Relaxed structures: amorphous Al0.7Sn0.3O1.65 on GaN

The learned potential PET-MAD made the insulator by melting and quenching. DFT then relaxed each cell, the stacks only partly.

A periodic stack with two interfaces, and hydrogen caps where the channel is cut (Al32Ga120H18N120O85Sn14), relaxed in r2SCAN:
389
Lattice="9.5674 5.5237 0 -9.5674 5.5237 0 0 0 45.6777" pbc="T T T"
Ga 1.64 2.717 0.014
Ga 1.594 8.288 0
Ga -6.348 5.481 0.083
Ga -3.183 5.52 0.1
Ga -0.022 5.546 0.054
Ga 3.126 5.499 0.079
Ga 4.785 8.233 0.062
N 0.034 1.817 0.601
N 1.552 4.562 0.65
N 4.747 4.567 0.616
N 7.995 4.636 0.582
N 6.403 7.323 0.58
N -3.117 7.387 0.638
N -0.002 7.403 0.625
N -4.764 4.551 0.678
N -1.588 4.603 0.694
N -6.326 7.33 0.663
N 3.159 7.339 0.675
N 1.612 10.106 0.657
Ga 0.002 1.833 2.561
Ga -4.782 4.596 2.62
Ga -1.593 4.6 2.611
Ga 1.584 4.594 2.605
Ga 4.782 4.594 2.579
Ga 7.98 4.609 2.55
Ga -6.367 7.365 2.602
Ga -3.173 7.376 2.582
Ga -0.007 7.378 2.582
Ga 3.178 7.365 2.614
Ga 6.389 7.356 2.564
Ga 1.59 10.124 2.593
N 0 0 3.237
N -4.784 2.762 3.237
N -1.595 2.762 3.237
N 1.595 2.762 3.237
N 4.784 2.762 3.237
N -6.378 5.524 3.237
N -3.189 5.524 3.237
N 0 5.524 3.237
N 3.189 5.524 3.237
N 6.378 5.524 3.237
N -1.595 8.286 3.237
N 1.595 8.286 3.237
Ga 0 0 5.194
Ga -4.784 2.762 5.194
Ga -1.595 2.762 5.194
Ga 1.595 2.762 5.194
Ga 4.784 2.762 5.194
Ga -6.378 5.524 5.194
Ga -3.189 5.524 5.194
Ga 0 5.524 5.194
Ga 3.189 5.524 5.194
Ga 6.378 5.524 5.194
Ga -1.595 8.286 5.194
Ga 1.595 8.286 5.194
N -3.189 1.841 5.834
N 0 1.841 5.834
N 3.189 1.841 5.834
N -7.973 4.603 5.834
N -4.784 4.603 5.834
N -1.595 4.603 5.834
N 1.595 4.603 5.834
N 4.784 4.603 5.834
N 7.973 4.603 5.834
N -3.189 7.365 5.834
N 0 7.365 5.834
N 3.189 7.365 5.834
Ga -3.189 1.841 7.792
Ga 0 1.841 7.792
Ga 3.189 1.841 7.792
Ga -7.973 4.603 7.792
Ga -4.784 4.603 7.792
Ga -1.595 4.603 7.792
Ga 1.595 4.603 7.792
Ga 4.784 4.603 7.792
Ga 7.973 4.603 7.792
Ga -3.189 7.365 7.792
Ga 0 7.365 7.792
Ga 3.189 7.365 7.792
N 0 0 8.432
N -4.784 2.762 8.432
N -1.595 2.762 8.432
N 1.595 2.762 8.432
N 4.784 2.762 8.432
N -6.378 5.524 8.432
N -3.189 5.524 8.432
N 0 5.524 8.432
N 3.189 5.524 8.432
N 6.378 5.524 8.432
N -1.595 8.286 8.432
N 1.595 8.286 8.432
Ga 0 0 10.389
Ga -4.784 2.762 10.389
Ga -1.595 2.762 10.389
Ga 1.595 2.762 10.389
Ga 4.784 2.762 10.389
Ga -6.378 5.524 10.389
Ga -3.189 5.524 10.389
Ga 0 5.524 10.389
Ga 3.189 5.524 10.389
Ga 6.378 5.524 10.389
Ga -1.595 8.286 10.389
Ga 1.595 8.286 10.389
N -3.189 1.841 11.029
N 0 1.841 11.029
N 3.189 1.841 11.029
N -7.973 4.603 11.029
N -4.784 4.603 11.029
N -1.595 4.603 11.029
N 1.595 4.603 11.029
N 4.784 4.603 11.029
N 7.973 4.603 11.029
N -3.189 7.365 11.029
N 0 7.365 11.029
N 3.189 7.365 11.029
H -3.189 1.841 12.049
H 0 1.841 12.049
H 3.189 1.841 12.049
H -7.973 4.603 12.049
H -1.595 4.603 12.049
H 4.784 4.603 12.049
H -3.189 7.365 12.049
H 0 7.365 12.049
H 3.189 7.365 12.049
H -3.189 1.841 16.009
H 0 1.841 16.009
H 3.189 1.841 16.009
H -7.973 4.603 16.009
H -1.595 4.603 16.009
H 4.784 4.603 16.009
H -3.189 7.365 16.009
H 0 7.365 16.009
H 3.189 7.365 16.009
N -3.189 1.841 17.029
N 0 1.841 17.029
N 3.189 1.841 17.029
N -7.973 4.603 17.029
N -4.784 4.603 17.029
N -1.595 4.603 17.029
N 1.595 4.603 17.029
N 4.784 4.603 17.029
N 7.973 4.603 17.029
N -3.189 7.365 17.029
N 0 7.365 17.029
N 3.189 7.365 17.029
Ga 0 0 17.669
Ga -4.784 2.762 17.669
Ga -1.595 2.762 17.669
Ga 1.595 2.762 17.669
Ga 4.784 2.762 17.669
Ga -6.378 5.524 17.669
Ga -3.189 5.524 17.669
Ga 0 5.524 17.669
Ga 3.189 5.524 17.669
Ga 6.378 5.524 17.669
Ga -1.595 8.286 17.669
Ga 1.595 8.286 17.669
N 0 0 19.626
N -4.784 2.762 19.626
N -1.595 2.762 19.626
N 1.595 2.762 19.626
N 4.784 2.762 19.626
N -6.378 5.524 19.626
N -3.189 5.524 19.626
N 0 5.524 19.626
N 3.189 5.524 19.626
N 6.378 5.524 19.626
N -1.595 8.286 19.626
N 1.595 8.286 19.626
Ga -3.189 1.841 20.266
Ga 0 1.841 20.266
Ga 3.189 1.841 20.266
Ga -7.973 4.603 20.266
Ga -4.784 4.603 20.266
Ga -1.595 4.603 20.266
Ga 1.595 4.603 20.266
Ga 4.784 4.603 20.266
Ga 7.973 4.603 20.266
Ga -3.189 7.365 20.266
Ga 0 7.365 20.266
Ga 3.189 7.365 20.266
N -3.189 1.841 22.223
N 0 1.841 22.223
N 3.189 1.841 22.223
N -7.973 4.603 22.223
N -4.784 4.603 22.223
N -1.595 4.603 22.223
N 1.595 4.603 22.223
N 4.784 4.603 22.223
N 7.973 4.603 22.223
N -3.189 7.365 22.223
N 0 7.365 22.223
N 3.189 7.365 22.223
Ga 0 0 22.863
Ga -4.784 2.762 22.863
Ga -1.595 2.762 22.863
Ga 1.595 2.762 22.863
Ga 4.784 2.762 22.863
Ga -6.378 5.524 22.863
Ga -3.189 5.524 22.863
Ga 0 5.524 22.863
Ga 3.189 5.524 22.863
Ga 6.378 5.524 22.863
Ga -1.595 8.286 22.863
Ga 1.595 8.286 22.863
N 0 0 24.82
N -4.784 2.762 24.82
N -1.595 2.762 24.82
N 1.595 2.762 24.82
N 4.784 2.762 24.82
N -6.378 5.524 24.82
N -3.189 5.524 24.82
N 0 5.524 24.82
N 3.189 5.524 24.82
N 6.378 5.524 24.82
N -1.595 8.286 24.82
N 1.595 8.286 24.82
Ga 7.965 4.618 25.447
Ga -3.193 1.848 25.487
Ga 0.002 1.847 25.475
Ga -7.974 4.617 25.469
Ga -4.781 4.61 25.499
Ga -1.595 4.6 25.452
Ga 1.604 4.599 25.452
Ga 4.779 4.603 25.49
Ga -6.378 7.363 25.453
Ga -3.194 7.36 25.46
Ga 0.007 7.362 25.454
Ga 3.177 7.362 25.473
N 3.194 1.845 27.378
N -0.002 1.873 27.432
N -1.586 4.599 27.382
N 1.62 4.589 27.373
N -7.989 4.668 27.409
N 7.923 4.652 27.376
N -3.194 7.359 27.412
N -0.005 7.363 27.41
N 3.124 7.376 27.425
N -3.224 1.881 27.455
N -4.77 4.638 27.493
N 4.755 4.6 27.47
Ga -1.597 8.328 27.925
Ga 1.616 2.758 28.048
Ga 0.028 5.5 28.003
Ga -0.045 0.043 28.064
Ga -1.592 2.787 28.068
Ga -3.121 5.519 28.088
Ga 3.145 5.532 28.095
Ga 6.329 5.548 28.096
Ga -6.39 5.58 28.096
Ga -4.807 8.263 28.051
Ga 1.535 8.349 28.051
Ga 4.716 8.306 28.074
O 0.183 5.062 29.761
O 9.041 5.541 29.848
O -1.697 8.425 29.772
O 1.165 8.878 29.827
O 1.986 2.763 29.86
O -1.567 2.877 29.94
O -2.582 5.71 29.933
O 6.032 5.854 29.928
O -4.68 7.839 29.887
O 4.145 8.292 29.855
O 3.003 5.483 29.974
O -6.428 5.712 29.961
Al -3.01 7.4 30.409
Al -0.411 9.369 30.688
Al 1.703 4.335 30.754
Al -1.276 4.53 30.767
Al 3.343 1.976 30.915
Sn -6.767 3.932 30.931
Sn 7.595 6.637 31.028
Sn 4.346 6.614 31.132
O -3.587 2.144 31.829
O 2.933 3.588 31.924
O 0.312 4.381 31.947
O 2.587 7.52 31.898
O 8.102 4.768 31.956
O -8.115 5.068 32.128
O -2.999 7.809 32.06
O -0.166 8.148 32.118
O -2.163 4.215 32.349
O -5.459 4.119 32.465
O -5.664 6.739 32.473
O -0.702 1.61 32.566
O 4.734 5.573 32.781
Al -3.795 3.613 32.979
Al -1.649 8.727 33.008
Al 1.292 7.737 33.08
Al 0.016 0.074 33.188
Al 3.781 4.177 33.349
Sn -0.545 3.442 33.44
Al -4.034 7.191 33.392
Sn -6.693 5.3 33.693
O -3.872 5.48 34.036
O 1.87 9.017 34.203
O -0.669 9.811 34.191
O 4.695 3.004 34.271
O -2.441 7.838 34.348
O 1.16 0.933 34.38
O -4.162 2.533 34.471
O 0.683 6.755 34.477
O 3.124 5.369 34.555
Al 4.713 6.346 34.692
O 1.05 3.661 34.818
O -1.564 3.253 35.022
O 6.125 5.425 35.149
Al 1.507 5.35 35.228
O -6.225 5.572 35.581
Sn 0.305 8.732 35.632
Al 1.268 2.098 35.757
Al -3 2.829 35.833
Sn -3.119 9.093 35.752
Sn -4.326 5.553 35.988
O 4.093 6.788 36.568
O -1.344 8.96 36.679
O -4.065 7.327 36.754
O -3.517 4.114 36.886
O 1.474 5.686 36.952
O 1.639 8.581 37.014
O -2.656 1.688 37.115
O 0.143 1.791 37.096
O 2.595 2.381 37.065
O 5.155 4.178 37.261
Al 2.55 7.189 37.367
Al 4.257 2.716 37.615
Sn 5.465 6.068 37.913
Al -1.353 1.521 38.313
Al 1.41 1.926 38.432
Al 1.148 5.348 38.675
O 7.237 5.588 38.931
O 4.642 7.932 39.003
O 2.275 6.681 39.078
O 1.3 3.615 39.175
O -0.02 1.317 39.434
O 4.327 2.535 39.403
O -7.254 6.195 39.44
O 4.387 5.322 39.502
O -4.274 5.413 39.54
O -0.365 5.494 39.532
O -1.756 8.235 39.473
O -1.893 2.935 39.61
Al -5.615 6.414 40.103
Al -1.884 9.847 40.094
Sn -3.749 3.602 40.171
Al 3.717 6.878 40.156
Al 4.735 3.903 40.456
Al -8.712 5.858 40.608
Sn -0.142 3.544 40.68
Sn -1.457 6.755 40.671
O -0.522 10.283 41.14
O 6.312 4.12 41.255
O 5.251 7.153 41.265
O -1.655 4.737 41.576
O 0.948 1.845 41.66
O -7.746 4.734 41.827
O -5.874 6.772 41.832
O 2.801 7.17 41.789
O 0.02 7.601 41.81
O 3.86 4.316 41.924
O -4.673 4.359 41.897
O 1.132 4.765 41.899
O -3.041 7.122 41.926
Al 1.124 6.524 42.709
Sn 3.245 9.096 42.729
Al 0.09 9.412 42.676
Al 2.397 3.971 42.829
Sn 4.59 6.148 42.827
Al -4.415 6.244 42.828
Al -7.547 6.462 42.904
Al -3.101 8.792 42.865
Al -1.621 4.741 43.338
O -1.476 8.843 43.693
O 6.005 5.123 43.794
O -9.059 5.441 43.777
O -4.377 7.931 43.84
O 1.505 8.278 43.758
O 2.107 2.576 43.872
O -1.399 3.121 43.872
O -6.196 5.406 43.895
O -3.171 5.408 43.938
O 2.787 5.48 43.879
O -0.199 5.77 43.892
O 4.449 7.913 43.928
Ga -1.553 2.766 45.621
Ga -9.515 5.523 45.561
Ga 6.361 5.47 45.619
Ga -4.743 8.233 45.634
Ga -1.552 8.337 45.552

A periodic stack with two interfaces, and hydrogen caps where the channel is cut (Al32Ga120H18N120O85Sn14), relaxed in r2SCAN:
389
Lattice="9.5674 5.5237 0 -9.5674 5.5237 0 0 0 45.5368" pbc="T T T"
Ga 0.07 0.051 0.035
Ga 4.783 2.801 -0.003
Ga -0.009 5.487 0.023
Ga 3.169 5.534 0.005
Ga 4.758 8.256 0.034
Ga -1.655 8.35 0.112
Ga 1.5 8.348 0.054
N -3.186 1.863 0.649
N -4.729 4.587 0.619
N 4.793 4.643 0.635
N -6.354 7.346 0.567
N -3.224 7.367 0.629
N -0.062 7.371 0.641
N 3.108 7.38 0.616
N 0.016 1.876 0.665
N -7.913 4.645 0.684
N -1.621 4.577 0.659
N 1.611 4.597 0.656
N 8.001 4.681 0.657
Ga -3.182 1.846 2.587
Ga 0 1.851 2.598
Ga -7.961 4.614 2.608
Ga -4.774 4.604 2.577
Ga -1.604 4.593 2.588
Ga 1.597 4.6 2.593
Ga 4.786 4.611 2.589
Ga 7.977 4.624 2.603
Ga -6.377 7.358 2.558
Ga -3.2 7.359 2.597
Ga -0.006 7.361 2.599
Ga 3.176 7.365 2.589
N 0 0 3.237
N -4.784 2.762 3.237
N -1.595 2.762 3.237
N 1.595 2.762 3.237
N 4.784 2.762 3.237
N -6.378 5.524 3.237
N -3.189 5.524 3.237
N 0 5.524 3.237
N 3.189 5.524 3.237
N 6.378 5.524 3.237
N -1.595 8.286 3.237
N 1.595 8.286 3.237
Ga 0 0 5.194
Ga -4.784 2.762 5.194
Ga -1.595 2.762 5.194
Ga 1.595 2.762 5.194
Ga 4.784 2.762 5.194
Ga -6.378 5.524 5.194
Ga -3.189 5.524 5.194
Ga 0 5.524 5.194
Ga 3.189 5.524 5.194
Ga 6.378 5.524 5.194
Ga -1.595 8.286 5.194
Ga 1.595 8.286 5.194
N -3.189 1.841 5.835
N 0 1.841 5.835
N 3.189 1.841 5.835
N -7.973 4.603 5.835
N -4.784 4.603 5.835
N -1.595 4.603 5.835
N 1.595 4.603 5.835
N 4.784 4.603 5.835
N 7.973 4.603 5.835
N -3.189 7.365 5.835
N 0 7.365 5.835
N 3.189 7.365 5.835
Ga -3.189 1.841 7.792
Ga 0 1.841 7.792
Ga 3.189 1.841 7.792
Ga -7.973 4.603 7.792
Ga -4.784 4.603 7.792
Ga -1.595 4.603 7.792
Ga 1.595 4.603 7.792
Ga 4.784 4.603 7.792
Ga 7.973 4.603 7.792
Ga -3.189 7.365 7.792
Ga 0 7.365 7.792
Ga 3.189 7.365 7.792
N 0 0 8.432
N -4.784 2.762 8.432
N -1.595 2.762 8.432
N 1.595 2.762 8.432
N 4.784 2.762 8.432
N -6.378 5.524 8.432
N -3.189 5.524 8.432
N 0 5.524 8.432
N 3.189 5.524 8.432
N 6.378 5.524 8.432
N -1.595 8.286 8.432
N 1.595 8.286 8.432
Ga 0 0 10.389
Ga -4.784 2.762 10.389
Ga -1.595 2.762 10.389
Ga 1.595 2.762 10.389
Ga 4.784 2.762 10.389
Ga -6.378 5.524 10.389
Ga -3.189 5.524 10.389
Ga 0 5.524 10.389
Ga 3.189 5.524 10.389
Ga 6.378 5.524 10.389
Ga -1.595 8.286 10.389
Ga 1.595 8.286 10.389
N -3.189 1.841 11.029
N 0 1.841 11.029
N 3.189 1.841 11.029
N -7.973 4.603 11.029
N -4.784 4.603 11.029
N -1.595 4.603 11.029
N 1.595 4.603 11.029
N 4.784 4.603 11.029
N 7.973 4.603 11.029
N -3.189 7.365 11.029
N 0 7.365 11.029
N 3.189 7.365 11.029
H -3.189 1.841 12.049
H 0 1.841 12.049
H 3.189 1.841 12.049
H -7.973 4.603 12.049
H -1.595 4.603 12.049
H 4.784 4.603 12.049
H -3.189 7.365 12.049
H 0 7.365 12.049
H 3.189 7.365 12.049
H -3.189 1.841 16.009
H 0 1.841 16.009
H 3.189 1.841 16.009
H -7.973 4.603 16.009
H -1.595 4.603 16.009
H 4.784 4.603 16.009
H -3.189 7.365 16.009
H 0 7.365 16.009
H 3.189 7.365 16.009
N -3.189 1.841 17.029
N 0 1.841 17.029
N 3.189 1.841 17.029
N -7.973 4.603 17.029
N -4.784 4.603 17.029
N -1.595 4.603 17.029
N 1.595 4.603 17.029
N 4.784 4.603 17.029
N 7.973 4.603 17.029
N -3.189 7.365 17.029
N 0 7.365 17.029
N 3.189 7.365 17.029
Ga 0 0 17.669
Ga -4.784 2.762 17.669
Ga -1.595 2.762 17.669
Ga 1.595 2.762 17.669
Ga 4.784 2.762 17.669
Ga -6.378 5.524 17.669
Ga -3.189 5.524 17.669
Ga 0 5.524 17.669
Ga 3.189 5.524 17.669
Ga 6.378 5.524 17.669
Ga -1.595 8.286 17.669
Ga 1.595 8.286 17.669
N 0 0 19.626
N -4.784 2.762 19.626
N -1.595 2.762 19.626
N 1.595 2.762 19.626
N 4.784 2.762 19.626
N -6.378 5.524 19.626
N -3.189 5.524 19.626
N 0 5.524 19.626
N 3.189 5.524 19.626
N 6.378 5.524 19.626
N -1.595 8.286 19.626
N 1.595 8.286 19.626
Ga -3.189 1.841 20.266
Ga 0 1.841 20.266
Ga 3.189 1.841 20.266
Ga -7.973 4.603 20.266
Ga -4.784 4.603 20.266
Ga -1.595 4.603 20.266
Ga 1.595 4.603 20.266
Ga 4.784 4.603 20.266
Ga 7.973 4.603 20.266
Ga -3.189 7.365 20.266
Ga 0 7.365 20.266
Ga 3.189 7.365 20.266
N -3.189 1.841 22.223
N 0 1.841 22.223
N 3.189 1.841 22.223
N -7.973 4.603 22.223
N -4.784 4.603 22.223
N -1.595 4.603 22.223
N 1.595 4.603 22.223
N 4.784 4.603 22.223
N 7.973 4.603 22.223
N -3.189 7.365 22.223
N 0 7.365 22.223
N 3.189 7.365 22.223
Ga 0 0 22.863
Ga -4.784 2.762 22.863
Ga -1.595 2.762 22.863
Ga 1.595 2.762 22.863
Ga 4.784 2.762 22.863
Ga -6.378 5.524 22.863
Ga -3.189 5.524 22.863
Ga 0 5.524 22.863
Ga 3.189 5.524 22.863
Ga 6.378 5.524 22.863
Ga -1.595 8.286 22.863
Ga 1.595 8.286 22.863
N 0 0 24.82
N -4.784 2.762 24.82
N -1.595 2.762 24.82
N 1.595 2.762 24.82
N 4.784 2.762 24.82
N -6.378 5.524 24.82
N -3.189 5.524 24.82
N 0 5.524 24.82
N 3.189 5.524 24.82
N 6.378 5.524 24.82
N -1.595 8.286 24.82
N 1.595 8.286 24.82
Ga -4.775 4.6 25.429
Ga -1.591 4.599 25.44
Ga -3.18 1.842 25.487
Ga 0.006 1.844 25.454
Ga 3.189 1.846 25.469
Ga 1.596 4.587 25.484
Ga 4.785 4.596 25.513
Ga 7.961 4.599 25.473
Ga -3.187 7.381 25.477
Ga -0.011 7.373 25.488
Ga 3.186 7.363 25.451
Ga 1.584 10.119 25.451
N 0.025 1.824 27.377
N -4.75 4.597 27.359
N -1.577 4.597 27.359
N 7.928 4.598 27.41
N -6.375 7.327 27.42
N 3.183 7.349 27.382
N -3.187 7.399 27.424
N 1.562 10.094 27.4
N -3.161 1.857 27.456
N 1.598 4.528 27.459
N 4.769 4.568 27.516
N -0.031 7.376 27.462
Ga -6.373 5.464 27.942
Ga -4.78 2.776 28.006
Ga -3.165 5.535 27.957
Ga -0.001 5.498 28.013
Ga 9.53 5.515 27.991
Ga 1.591 8.266 28.05
Ga 1.605 2.661 28.131
Ga -1.532 2.773 28.055
Ga 3.156 5.51 28.051
Ga 6.382 5.536 28.14
Ga -4.8 8.215 28.14
Ga -1.626 8.325 28.16
O -6.337 5.089 29.733
O -2.772 5.679 29.729
O -0.345 0.223 29.776
O -0.996 3.125 29.792
O 4.526 8.289 29.838
O 0.124 5.567 29.865
O 2.979 5.729 29.922
O 1.667 8.134 29.939
O 1.685 2.122 29.991
O 6.247 5.716 29.974
O -4.894 7.695 29.962
O -1.869 8.64 30.029
Al 1.451 6.455 30.634
Al -1.437 4.855 30.652
Al 0.064 2.093 30.817
Sn 4.688 6.506 30.825
Al 3.056 9.063 30.76
Sn -6.41 6.58 31.083
Sn -3.221 7.186 31.09
Sn -0.882 10.055 31.276
O -1.452 6.502 31.707
O -2.315 4.013 31.872
O -7.161 4.689 31.996
O 3.503 7.719 32.005
O 0.043 0.824 32.062
O -4.725 6.003 32.086
O 0.277 3.408 32.205
O 4.364 5.31 32.361
O 1.232 6.325 32.389
O 3.054 2.538 32.492
O -3.578 8.605 32.461
O 0.189 8.783 32.496
Al 4.344 3.676 33.03
O 7.705 5.027 32.962
Al -0.398 6.965 33.035
Al -1.264 3.751 33.156
Al 1.623 3.242 33.346
Al 1.53 9.656 33.545
Sn 3.015 6.472 33.575
Al -0.596 0.853 33.716
Al -5.027 5.188 33.699
O -4.333 3.649 33.917
Al -2.502 9.168 33.927
O -1.754 2.216 33.98
O 2.667 4.51 34.021
O -0.828 5.273 34.046
O -1.562 7.686 34.273
O 0.96 2.021 34.392
O -6.688 5.218 34.392
O 1.845 7.987 34.545
O 0.378 10.664 34.644
O 5.146 3.505 34.683
O 4.843 6.45 34.734
O -4.158 6.26 34.827
Sn -3.419 2.546 35.208
Al -7.728 6.311 35.322
O 7.177 4.727 35.428
Sn -2.192 5.998 35.415
Al 5.441 5.043 35.652
Al -4.694 7.643 35.873
O -2.239 4.053 36.088
O 3.146 1.931 36.28
Al 1.373 7.941 36.305
O -1.743 1.468 36.638
O -3.15 7.454 36.747
O 1.824 6.184 36.788
O -0.184 8.739 36.778
O -4.35 2.578 36.918
Sn 8.693 5.21 36.855
O 4.54 4.705 37.017
O -8.459 6.161 36.974
O -0.891 6.29 36.959
O 0.404 3.41 37.206
O 2.448 9.044 37.185
Al -1.402 3.032 37.36
Al 0.43 5.2 37.366
Al -1.669 7.967 37.61
Al 1.955 2.263 37.654
Al 3.24 5.44 37.787
Al 3.952 8.386 37.958
O -2.252 9.736 38.069
O 2.573 3.886 38.54
Sn -7.77 4.662 38.833
O 3.52 6.845 38.806
O -1.872 3.356 38.948
O -0.113 10.734 38.964
O 0.507 5.382 39.111
O -7.072 6.701 39.112
O -5.961 3.822 39.441
O -1.429 7.783 39.392
O 1.307 8.27 39.74
Sn -1.628 9.777 40.02
Sn 1.701 4.256 40.321
Al 3.013 7.756 40.333
Sn -0.003 6.821 40.384
Al -1.692 3.475 40.628
Al -6.422 6.861 40.804
O 0.263 3.054 41.009
O -1.265 5.156 41.119
O 6.389 4.063 41.215
O 1.948 6.093 41.175
O -1.716 1.594 41.257
O 3.064 3.136 41.334
O -4.964 6.166 41.326
O 4.526 6.787 41.402
O -7.76 5.988 41.639
O -0.413 9.946 41.623
O -3.365 3.681 41.754
O 2.722 8.531 41.986
O -0.721 7.284 42.181
Sn 0.097 1.575 42.419
Al -4.407 5.03 42.466
Sn 6.224 7.299 42.47
Al 3.358 6.975 42.719
Al -7.534 4.538 42.778
Al -1.415 5.723 42.762
Al 6.218 3.929 42.913
Al -0.462 8.819 42.917
Al 3.105 3.655 43.044
O 4.73 3.165 43.642
O -5.995 5.016 43.645
O 3.073 5.405 43.629
O -3.063 5.628 43.585
O 6.294 5.557 43.636
O -1.536 2.318 43.687
O 1.706 2.77 43.662
O -0.192 5.205 43.824
O -9.034 5.68 43.78
O 4.652 7.776 43.8
O -1.971 8.738 43.839
O 1.063 8.77 43.821
Ga -1.571 2.754 45.489
Ga 1.58 2.761 45.518
Ga -6.303 5.481 45.465
Ga -3.15 5.523 45.492
Ga 6.392 5.584 45.519
